Relaxed structures from a DFT study of atomic O adsorbed on Rh(111) precovered with 1.9 (EtCp) per nm²

They can include metastable forms and reference structures, such as a clean host or a free molecule. Learned potentials proposed many of the starting structures, and made any amorphous part.

A slab (C21H27ORh100), relaxed in rev-vdW-DF2 with the first 50 atoms held:
149
Lattice="13.4753 0 0 -6.7377 11.67 0 0 0 25" pbc="T T F"
Rh 0 1.556 6
Rh 2.695 1.556 6
Rh 5.39 1.556 6
Rh 8.085 1.556 6
Rh 10.78 1.556 6
Rh -1.347 3.89 6
Rh 1.348 3.89 6
Rh 4.043 3.89 6
Rh 6.738 3.89 6
Rh 9.433 3.89 6
Rh -2.695 6.224 6
Rh 0 6.224 6
Rh 2.695 6.224 6
Rh 5.39 6.224 6
Rh 8.085 6.224 6
Rh -4.043 8.558 6
Rh -1.347 8.558 6
Rh 1.348 8.558 6
Rh 4.043 8.558 6
Rh 6.738 8.558 6
Rh -5.39 10.892 6
Rh -2.695 10.892 6
Rh 0 10.892 6
Rh 2.695 10.892 6
Rh 5.39 10.892 6
Rh 1.348 0.778 8.2
Rh 4.043 0.778 8.2
Rh 6.738 0.778 8.2
Rh 9.433 0.778 8.2
Rh 12.128 0.778 8.2
Rh 0 3.112 8.2
Rh 2.695 3.112 8.2
Rh 5.39 3.112 8.2
Rh 8.085 3.112 8.2
Rh 10.78 3.112 8.2
Rh -1.347 5.446 8.2
Rh 1.348 5.446 8.2
Rh 4.043 5.446 8.2
Rh 6.738 5.446 8.2
Rh 9.433 5.446 8.2
Rh -2.695 7.78 8.2
Rh 0 7.78 8.2
Rh 2.695 7.78 8.2
Rh 5.39 7.78 8.2
Rh 8.085 7.78 8.2
Rh -4.043 10.114 8.2
Rh -1.347 10.114 8.2
Rh 1.348 10.114 8.2
Rh 4.043 10.114 8.2
Rh 6.738 10.114 8.2
Rh 1.35 6.997 10.316
Rh 5.392 9.341 10.345
Rh 0.006 0.01 10.363
Rh 2.705 -0.001 10.362
Rh 5.383 0.002 10.366
Rh 8.077 -0.001 10.352
Rh 10.779 0.023 10.378
Rh -1.35 2.339 10.376
Rh 1.341 2.338 10.357
Rh 6.738 2.344 10.367
Rh 9.445 2.332 10.365
Rh 4.042 2.354 10.382
Rh -2.685 4.672 10.376
Rh -0.006 4.672 10.39
Rh 2.703 4.662 10.394
Rh 5.389 4.667 10.375
Rh 8.087 4.665 10.371
Rh -4.046 7.01 10.382
Rh -1.343 7.009 10.376
Rh 4.049 6.985 10.385
Rh 6.731 6.995 10.362
Rh -5.37 9.326 10.376
Rh -2.697 9.334 10.372
Rh -0.005 9.322 10.382
Rh 2.692 9.33 10.367
Rh 5.389 1.537 12.512
Rh 8.081 1.548 12.514
Rh 2.683 1.553 12.518
Rh 1.357 3.861 12.501
Rh 9.406 3.893 12.507
Rh -2.703 6.216 12.505
Rh 2.671 6.246 12.549
Rh 8.092 6.238 12.51
Rh 4.074 8.595 12.505
Rh 6.727 8.565 12.512
Rh -5.412 10.908 12.505
Rh 0.025 10.909 12.511
Rh 2.676 10.882 12.525
Rh 5.383 10.874 12.503
Rh -0.005 1.542 12.61
Rh 6.739 3.868 12.603
Rh -0.003 6.232 12.572
Rh 1.358 8.578 12.6
Rh -2.708 10.911 12.608
Rh 10.766 1.541 12.744
Rh -1.348 3.91 12.684
Rh 5.391 6.24 12.669
Rh -1.37 8.578 12.66
Rh 4.033 3.885 12.762
Rh -4.073 8.573 12.765
O 1.325 7.015 13.858
C -0.509 1.868 14.638
C 6.255 4.151 14.638
C -2.672 10.32 14.637
C -0.662 3.34 14.676
C -2.062 3.663 14.72
C 6.172 5.623 14.662
C 4.791 6.019 14.718
C -1.9 8.08 14.711
C -1.478 9.451 14.665
C 11.595 1.3 14.771
C 10.658 2.394 14.758
C 4.859 3.649 14.791
C 3.978 4.787 14.766
C -3.374 8.063 14.77
C -3.852 9.423 14.785
H 2.625 1.821 14.888
H 6.864 8.546 14.901
H 5.168 10.847 14.892
H 2.631 11.17 14.877
H 0.13 4.004 15.033
H 7.004 6.246 14.993
H -0.5 9.802 15.005
H -5.493 10.796 14.978
H 5.13 1.537 15.06
H -2.474 4.595 15.11
H 4.426 6.969 15.112
H -1.281 7.258 15.076
H 0.301 1.406 15.217
H 9.645 2.337 15.161
H 7.058 3.65 15.194
H 2.965 4.793 15.17
H -3.922 7.214 15.186
H -2.659 11.255 15.206
C -5.061 9.935 15.533
C 4.674 11.652 15.482
C 4.618 2.38 15.57
C 3.16 2.033 15.838
C 7.323 8.921 15.838
C 3.243 11.244 15.8
H 2.631 2.858 16.34
H 3.217 10.258 16.287
H 11.994 0.045 16.425
H 7.716 8.058 16.399
H 6.522 9.377 16.438
H 9.487 0.301 16.464
H 3.075 1.142 16.478
H 5.146 2.501 16.538
H -4.683 10.36 16.485

A slab (C21H27ORh100), relaxed in rev-vdW-DF2 with the first 50 atoms held:
149
Lattice="13.4753 0 0 -6.7377 11.67 0 0 0 25" pbc="T T F"
Rh 0 1.556 6
Rh 2.695 1.556 6
Rh 5.39 1.556 6
Rh 8.085 1.556 6
Rh 10.78 1.556 6
Rh -1.347 3.89 6
Rh 1.348 3.89 6
Rh 4.043 3.89 6
Rh 6.738 3.89 6
Rh 9.433 3.89 6
Rh -2.695 6.224 6
Rh 0 6.224 6
Rh 2.695 6.224 6
Rh 5.39 6.224 6
Rh 8.085 6.224 6
Rh -4.043 8.558 6
Rh -1.347 8.558 6
Rh 1.348 8.558 6
Rh 4.043 8.558 6
Rh 6.738 8.558 6
Rh -5.39 10.892 6
Rh -2.695 10.892 6
Rh 0 10.892 6
Rh 2.695 10.892 6
Rh 5.39 10.892 6
Rh 1.348 0.778 8.2
Rh 4.043 0.778 8.2
Rh 6.738 0.778 8.2
Rh 9.433 0.778 8.2
Rh 12.128 0.778 8.2
Rh 0 3.112 8.2
Rh 2.695 3.112 8.2
Rh 5.39 3.112 8.2
Rh 8.085 3.112 8.2
Rh 10.78 3.112 8.2
Rh -1.347 5.446 8.2
Rh 1.348 5.446 8.2
Rh 4.043 5.446 8.2
Rh 6.738 5.446 8.2
Rh 9.433 5.446 8.2
Rh -2.695 7.78 8.2
Rh 0 7.78 8.2
Rh 2.695 7.78 8.2
Rh 5.39 7.78 8.2
Rh 8.085 7.78 8.2
Rh -4.043 10.114 8.2
Rh -1.347 10.114 8.2
Rh 1.348 10.114 8.2
Rh 4.043 10.114 8.2
Rh 6.738 10.114 8.2
Rh 10.772 0 10.349
Rh 4.04 6.996 10.346
Rh 5.392 9.338 10.346
Rh 0.003 0.02 10.375
Rh 2.698 0.003 10.37
Rh 8.077 0.002 10.372
Rh -1.334 2.331 10.363
Rh 1.348 2.335 10.374
Rh 4.039 2.335 10.366
Rh 6.734 2.346 10.373
Rh 9.431 2.347 10.373
Rh 0.011 4.671 10.371
Rh 2.687 4.665 10.374
Rh 5.402 4.664 10.408
Rh 8.085 4.663 10.375
Rh 10.782 4.661 10.376
Rh -1.355 7.013 10.376
Rh 1.345 7.015 10.364
Rh 6.749 6.991 10.355
Rh 9.427 6.994 10.359
Rh -2.684 9.322 10.382
Rh 0.002 9.334 10.377
Rh 2.696 9.324 10.388
Rh 8.076 9.335 10.374
Rh -1.342 11.667 10.361
Rh 5.373 1.547 12.519
Rh 8.079 1.536 12.514
Rh 10.781 1.54 12.505
Rh -1.357 3.891 12.499
Rh 4.051 3.909 12.511
Rh -2.683 6.235 12.505
Rh -0.005 6.218 12.501
Rh 2.663 6.209 12.508
Rh -4.066 8.545 12.522
Rh -5.406 10.855 12.508
Rh -2.711 10.904 12.51
Rh 2.725 10.9 12.504
Rh 5.375 10.933 12.518
Rh 2.698 1.548 12.612
Rh 5.369 6.243 12.556
Rh 8.096 6.204 12.613
Rh 4.043 8.567 12.6
Rh 6.751 8.562 12.595
Rh -0.015 10.909 12.612
Rh -0.001 1.538 12.74
Rh 1.347 3.901 12.696
Rh 6.715 3.887 12.736
Rh 9.459 3.886 12.672
Rh 1.371 8.563 12.668
Rh -1.369 8.561 12.755
O 5.393 7.811 13.861
C 2.196 1.868 14.644
C 0.009 10.308 14.639
C 2.012 3.337 14.688
C 7.495 3.288 14.719
C 8.966 3.393 14.703
C 0.605 3.63 14.724
C 9.299 4.792 14.683
C 8.057 5.59 14.651
C 0.825 8.08 14.715
C 1.22 9.46 14.67
C 0.837 1.272 14.771
C -0.124 2.346 14.76
C 6.933 4.616 14.772
C -0.65 8.035 14.757
C -1.154 9.386 14.779
H 5.37 11.128 14.835
H -3.832 8.357 14.876
H -5.557 10.818 14.854
H 10.252 5.202 15.025
H 2.187 9.831 15.014
H -2.85 10.694 14.97
H 6.981 2.411 15.122
H 9.609 2.601 15.091
H 2.784 4.013 15.06
H 0.174 4.553 15.117
H 1.448 7.271 15.102
H 3.02 1.419 15.214
H -1.134 2.266 15.166
H 8 6.54 15.197
H -1.186 7.177 15.166
H 0.001 11.247 15.207
H 5.253 5.876 15.267
H 4.952 4.132 15.405
C -2.383 9.851 15.525
C -6.066 11.607 15.456
C 5.7 4.922 15.587
C -3.432 8.787 15.818
C 5.985 11.168 15.76
H 5.971 10.159 16.198
H -3.017 7.957 16.413
H -4.28 9.212 16.373
H -5.486 11.659 16.4
H 12.221 0.19 16.455
H -2.029 10.289 16.48
C 6.035 4.985 17.086
H 6.767 5.779 17.294
H 6.459 4.033 17.439
H 5.13 5.197 17.675

A slab (C21H27ORh100), relaxed in rev-vdW-DF2 with the first 50 atoms held:
149
Lattice="13.4753 0 0 -6.7377 11.67 0 0 0 25" pbc="T T F"
Rh 0 1.556 6
Rh 2.695 1.556 6
Rh 5.39 1.556 6
Rh 8.085 1.556 6
Rh 10.78 1.556 6
Rh -1.347 3.89 6
Rh 1.348 3.89 6
Rh 4.043 3.89 6
Rh 6.738 3.89 6
Rh 9.433 3.89 6
Rh -2.695 6.224 6
Rh 0 6.224 6
Rh 2.695 6.224 6
Rh 5.39 6.224 6
Rh 8.085 6.224 6
Rh -4.043 8.558 6
Rh -1.347 8.558 6
Rh 1.348 8.558 6
Rh 4.043 8.558 6
Rh 6.738 8.558 6
Rh -5.39 10.892 6
Rh -2.695 10.892 6
Rh 0 10.892 6
Rh 2.695 10.892 6
Rh 5.39 10.892 6
Rh 1.348 0.778 8.2
Rh 4.043 0.778 8.2
Rh 6.738 0.778 8.2
Rh 9.433 0.778 8.2
Rh 12.128 0.778 8.2
Rh 0 3.112 8.2
Rh 2.695 3.112 8.2
Rh 5.39 3.112 8.2
Rh 8.085 3.112 8.2
Rh 10.78 3.112 8.2
Rh -1.347 5.446 8.2
Rh 1.348 5.446 8.2
Rh 4.043 5.446 8.2
Rh 6.738 5.446 8.2
Rh 9.433 5.446 8.2
Rh -2.695 7.78 8.2
Rh 0 7.78 8.2
Rh 2.695 7.78 8.2
Rh 5.39 7.78 8.2
Rh 8.085 7.78 8.2
Rh -4.043 10.114 8.2
Rh -1.347 10.114 8.2
Rh 1.348 10.114 8.2
Rh 4.043 10.114 8.2
Rh 6.738 10.114 8.2
Rh 2.698 9.336 10.319
Rh 0 0.007 10.362
Rh 5.383 0.001 10.358
Rh 10.774 0.02 10.397
Rh 1.34 2.328 10.36
Rh 6.741 2.342 10.37
Rh 9.443 2.33 10.367
Rh 12.123 2.336 10.377
Rh 4.041 2.355 10.382
Rh -2.686 4.67 10.375
Rh -0.009 4.668 10.374
Rh 2.703 4.657 10.366
Rh 5.39 4.666 10.375
Rh 8.087 4.664 10.372
Rh -1.351 7.013 10.363
Rh 1.355 7.001 10.366
Rh 4.054 6.997 10.383
Rh 6.729 6.997 10.362
Rh 9.427 7.01 10.378
Rh -5.373 9.323 10.379
Rh -2.697 9.333 10.377
Rh -0.003 9.326 10.386
Rh 5.387 9.342 10.363
Rh -4.033 11.668 10.361
Rh 1.346 11.663 10.363
Rh 5.385 1.537 12.509
Rh 8.085 1.539 12.52
Rh 2.681 1.551 12.517
Rh 1.357 3.892 12.502
Rh 9.408 3.898 12.508
Rh -2.702 6.215 12.501
Rh 0.014 6.237 12.512
Rh 2.671 6.196 12.499
Rh 8.095 6.235 12.508
Rh 6.721 8.563 12.517
Rh -5.405 10.906 12.505
Rh -0.009 10.925 12.502
Rh 5.413 10.891 12.502
Rh -0.002 1.547 12.614
Rh 6.739 3.865 12.606
Rh 1.343 8.535 12.597
Rh 4.061 8.566 12.579
Rh -2.704 10.903 12.611
Rh 2.669 10.896 12.59
Rh -1.341 3.913 12.678
Rh 5.395 6.24 12.669
Rh -1.332 8.554 12.672
Rh 10.766 1.546 12.752
Rh 4.033 3.872 12.761
Rh -4.064 8.566 12.758
O 2.701 9.316 13.838
C -0.51 1.868 14.643
C 6.234 4.15 14.637
C -2.653 10.299 14.635
C -0.628 3.343 14.668
C -2.021 3.701 14.714
C 6.156 5.621 14.663
C 4.777 6.024 14.716
C -1.895 8.053 14.717
C -1.462 9.422 14.671
C 11.581 1.335 14.789
C 10.672 2.451 14.759
C 4.835 3.653 14.784
C 3.958 4.798 14.757
C -3.371 8.046 14.763
C -3.839 9.409 14.779
H 2.615 1.798 14.872
H 6.871 8.55 14.877
H 4.879 10.842 14.887
H 0.182 3.987 15.018
H 6.99 6.241 14.996
H -0.487 9.768 15.022
H -5.47 10.796 14.967
H 5.117 1.548 15.082
H -2.411 4.642 15.105
H 4.418 6.979 15.105
H -1.291 7.228 15.099
H 0.29 1.392 15.222
H 9.658 2.42 15.162
H 7.03 3.645 15.2
H 2.946 4.803 15.164
H -3.926 7.201 15.176
H -2.636 11.233 15.207
H 2.442 11.618 15.275
C 11.344 0.038 15.53
C -5.048 9.929 15.522
C 4.59 2.391 15.576
C 3.133 2.031 15.826
C 7.324 8.926 15.818
C 3.193 11.522 16.076
H 2.585 2.857 16.307
H 12.069 0.012 16.367
H 7.7 8.062 16.387
H 6.517 9.392 16.403
H 3.049 1.15 16.479
H 5.103 2.53 16.549
H -4.673 10.349 16.477
H 3.077 10.521 16.513
H 9.708 0.6 16.853

A slab (C21H27ORh100), relaxed in rev-vdW-DF2 with the first 50 atoms held:
149
Lattice="13.4753 0 0 -6.7377 11.67 0 0 0 25" pbc="T T F"
Rh 0 1.556 6
Rh 2.695 1.556 6
Rh 5.39 1.556 6
Rh 8.085 1.556 6
Rh 10.78 1.556 6
Rh -1.347 3.89 6
Rh 1.348 3.89 6
Rh 4.043 3.89 6
Rh 6.738 3.89 6
Rh 9.433 3.89 6
Rh -2.695 6.224 6
Rh 0 6.224 6
Rh 2.695 6.224 6
Rh 5.39 6.224 6
Rh 8.085 6.224 6
Rh -4.043 8.558 6
Rh -1.347 8.558 6
Rh 1.348 8.558 6
Rh 4.043 8.558 6
Rh 6.738 8.558 6
Rh -5.39 10.892 6
Rh -2.695 10.892 6
Rh 0 10.892 6
Rh 2.695 10.892 6
Rh 5.39 10.892 6
Rh 1.348 0.778 8.2
Rh 4.043 0.778 8.2
Rh 6.738 0.778 8.2
Rh 9.433 0.778 8.2
Rh 12.128 0.778 8.2
Rh 0 3.112 8.2
Rh 2.695 3.112 8.2
Rh 5.39 3.112 8.2
Rh 8.085 3.112 8.2
Rh 10.78 3.112 8.2
Rh -1.347 5.446 8.2
Rh 1.348 5.446 8.2
Rh 4.043 5.446 8.2
Rh 6.738 5.446 8.2
Rh 9.433 5.446 8.2
Rh -2.695 7.78 8.2
Rh 0 7.78 8.2
Rh 2.695 7.78 8.2
Rh 5.39 7.78 8.2
Rh 8.085 7.78 8.2
Rh -4.043 10.114 8.2
Rh -1.347 10.114 8.2
Rh 1.348 10.114 8.2
Rh 4.043 10.114 8.2
Rh 6.738 10.114 8.2
Rh 9.438 2.328 10.348
Rh 9.428 7.003 10.318
Rh 5.398 0.001 10.38
Rh -1.331 2.324 10.367
Rh 1.341 2.328 10.361
Rh 4.038 2.342 10.377
Rh 6.733 2.345 10.363
Rh -2.698 4.676 10.364
Rh 0.004 4.676 10.351
Rh 2.714 4.659 10.377
Rh 5.39 4.665 10.377
Rh 8.072 4.67 10.388
Rh -1.356 7.024 10.388
Rh 1.351 7.009 10.368
Rh 4.054 6.999 10.365
Rh 6.737 7 10.379
Rh -5.386 9.336 10.382
Rh -2.691 9.328 10.382
Rh -0.003 9.338 10.372
Rh 2.688 9.331 10.362
Rh 5.392 9.352 10.376
Rh -6.737 11.668 10.375
Rh -4.04 11.664 10.372
Rh 1.338 11.666 10.371
Rh 4.054 11.654 10.373
Rh 2.704 1.574 12.506
Rh 5.388 1.553 12.502
Rh 8.1 1.565 12.505
Rh 10.762 1.569 12.503
Rh 9.448 3.844 12.512
Rh -1.353 3.913 12.514
Rh 1.337 3.895 12.513
Rh -0.008 6.198 12.508
Rh 2.68 6.236 12.507
Rh 4.027 8.554 12.517
Rh 6.701 8.557 12.505
Rh -2.718 10.903 12.513
Rh 2.711 10.903 12.505
Rh -2.684 6.197 12.589
Rh 5.393 6.228 12.615
Rh 8.101 6.241 12.562
Rh 1.356 8.549 12.609
Rh -4.05 8.57 12.591
Rh -5.386 10.874 12.599
Rh 0.006 1.576 12.669
Rh 6.759 3.889 12.682
Rh -1.321 8.572 12.724
Rh 0.017 10.92 12.688
Rh 4.018 3.899 12.754
Rh 5.376 10.889 12.76
O -4.021 7.015 13.848
C 5.446 5.605 14.642
C 0.858 8.872 14.642
C -5.888 11.16 14.633
C 0.765 0.962 14.658
C -0.617 1.358 14.714
C 6.165 3.347 14.72
C 6.622 4.707 14.689
C -1.444 9.43 14.741
C 0.723 10.345 14.681
C -0.675 10.688 14.724
C 12.046 0.126 14.757
C 4.689 3.363 14.757
C 4.245 4.735 14.778
C -0.521 8.323 14.752
C 6.192 10.656 14.781
H 1.481 3.884 14.894
H 3.973 8.803 14.873
H 1.594 1.585 14.996
H 2.615 6.128 14.962
H -0.192 6.21 15.003
H 1.524 10.997 15.037
H -0.979 2.308 15.112
H 6.752 2.507 15.097
H 7.595 5.038 15.056
H 6.478 8.547 15.055
H -2.461 9.366 15.133
H -1.076 11.622 15.12
H 11.034 0.126 15.167
H 4.119 2.527 15.166
H 5.476 6.539 15.214
H 1.665 8.398 15.213
H -5.088 10.658 15.193
H -1.849 6.74 15.325
C 3.04 5.265 15.521
C -0.793 7.023 15.462
C 5.956 9.386 15.562
C 1.941 4.262 15.831
C 4.501 9.024 15.824
H 3.96 9.844 16.322
H 2.325 3.4 16.398
H 1.142 4.727 16.425
H 3.42 5.693 16.472
H 4.424 8.134 16.467
H 6.48 9.513 16.531
C -0.466 7.124 16.961
H 0.599 7.349 17.129
H -1.058 7.922 17.435
H -0.7 6.179 17.472

A slab (C21H27Rh100), relaxed in rev-vdW-DF2 with the first 50 atoms held:
148
Lattice="13.4753 0 0 -6.7377 11.67 0 0 0 25" pbc="T T F"
Rh 0 1.556 6
Rh 2.695 1.556 6
Rh 5.39 1.556 6
Rh 8.085 1.556 6
Rh 10.78 1.556 6
Rh -1.347 3.89 6
Rh 1.348 3.89 6
Rh 4.043 3.89 6
Rh 6.738 3.89 6
Rh 9.433 3.89 6
Rh -2.695 6.224 6
Rh 0 6.224 6
Rh 2.695 6.224 6
Rh 5.39 6.224 6
Rh 8.085 6.224 6
Rh -4.043 8.558 6
Rh -1.347 8.558 6
Rh 1.348 8.558 6
Rh 4.043 8.558 6
Rh 6.738 8.558 6
Rh -5.39 10.892 6
Rh -2.695 10.892 6
Rh 0 10.892 6
Rh 2.695 10.892 6
Rh 5.39 10.892 6
Rh 1.348 0.778 8.2
Rh 4.043 0.778 8.2
Rh 6.738 0.778 8.2
Rh 9.433 0.778 8.2
Rh 12.128 0.778 8.2
Rh 0 3.112 8.2
Rh 2.695 3.112 8.2
Rh 5.39 3.112 8.2
Rh 8.085 3.112 8.2
Rh 10.78 3.112 8.2
Rh -1.347 5.446 8.2
Rh 1.348 5.446 8.2
Rh 4.043 5.446 8.2
Rh 6.738 5.446 8.2
Rh 9.433 5.446 8.2
Rh -2.695 7.78 8.2
Rh 0 7.78 8.2
Rh 2.695 7.78 8.2
Rh 5.39 7.78 8.2
Rh 8.085 7.78 8.2
Rh -4.043 10.114 8.2
Rh -1.347 10.114 8.2
Rh 1.348 10.114 8.2
Rh 4.043 10.114 8.2
Rh 6.738 10.114 8.2
Rh 0.003 0.021 10.377
Rh 2.7 0.007 10.37
Rh 8.076 0.006 10.37
Rh 10.773 0.001 10.351
Rh -1.334 2.33 10.366
Rh 1.346 2.336 10.376
Rh 4.037 2.33 10.364
Rh 6.735 2.344 10.376
Rh 9.433 2.347 10.376
Rh 5.402 4.649 10.38
Rh 0.009 4.671 10.373
Rh 2.684 4.664 10.375
Rh 8.087 4.664 10.375
Rh 10.78 4.659 10.381
Rh -1.354 7.011 10.379
Rh 1.343 7.014 10.364
Rh 4.045 6.994 10.351
Rh 6.747 6.991 10.36
Rh 9.429 6.993 10.359
Rh -5.382 9.341 10.354
Rh -2.677 9.325 10.382
Rh -0.002 9.335 10.377
Rh 2.682 9.33 10.368
Rh 5.393 9.336 10.353
Rh -1.341 11.668 10.365
Rh 8.082 1.534 12.512
Rh 10.784 1.535 12.508
Rh 5.377 1.553 12.521
Rh -1.358 3.891 12.504
Rh 4.052 3.896 12.507
Rh -2.685 6.235 12.509
Rh 0.002 6.218 12.502
Rh 2.709 6.237 12.509
Rh 5.37 6.246 12.505
Rh -4.057 8.55 12.521
Rh 4.056 8.554 12.517
Rh 6.736 8.559 12.518
Rh -5.399 10.859 12.508
Rh -2.712 10.902 12.511
Rh 2.72 10.906 12.509
Rh 5.375 10.878 12.521
Rh 2.699 1.548 12.614
Rh 8.074 6.237 12.61
Rh -0.009 10.909 12.614
Rh -0.007 1.53 12.742
Rh 1.351 3.908 12.691
Rh 6.722 3.891 12.736
Rh 9.451 3.887 12.685
Rh 1.369 8.562 12.678
Rh -1.366 8.562 12.759
C 2.187 1.879 14.641
C 8.097 5.64 14.641
C 0.019 10.31 14.641
C 2.006 3.348 14.683
C 7.416 3.371 14.744
C 8.892 3.401 14.719
C 0.599 3.645 14.718
C 9.3 4.781 14.683
C 0.824 8.077 14.718
C 1.227 9.456 14.674
C 0.825 1.286 14.771
C -0.132 2.363 14.756
C 6.927 4.727 14.753
C -0.652 8.04 14.761
C -1.149 9.394 14.782
H -3.839 8.395 14.877
H -5.585 10.831 14.878
H 5.353 11.138 14.888
H 10.266 5.145 15.041
H 5.262 6.076 14.997
H 2.194 9.824 15.024
H -2.833 10.716 14.975
H 9.497 2.581 15.111
H 2.778 4.022 15.058
H 0.17 4.57 15.108
H 1.441 7.264 15.106
H 3.008 1.43 15.216
H -1.143 2.288 15.161
H 6.859 2.526 15.155
H 8.089 6.584 15.198
H -1.193 7.186 15.172
H 0.016 11.251 15.207
H 4.902 4.375 15.333
C 5.669 5.155 15.464
C -2.373 9.868 15.529
C -6.078 11.632 15.476
C -3.431 8.813 15.821
C 5.972 11.213 15.806
H 5.958 10.225 16.289
H 1.251 0.024 16.413
H -3.021 7.975 16.408
H -4.272 9.244 16.383
H 12.218 0.264 16.478
H -2.014 10.302 16.484
C 5.915 5.407 16.959
H 6.641 6.219 17.113
H 6.308 4.503 17.45
H 4.978 5.69 17.462
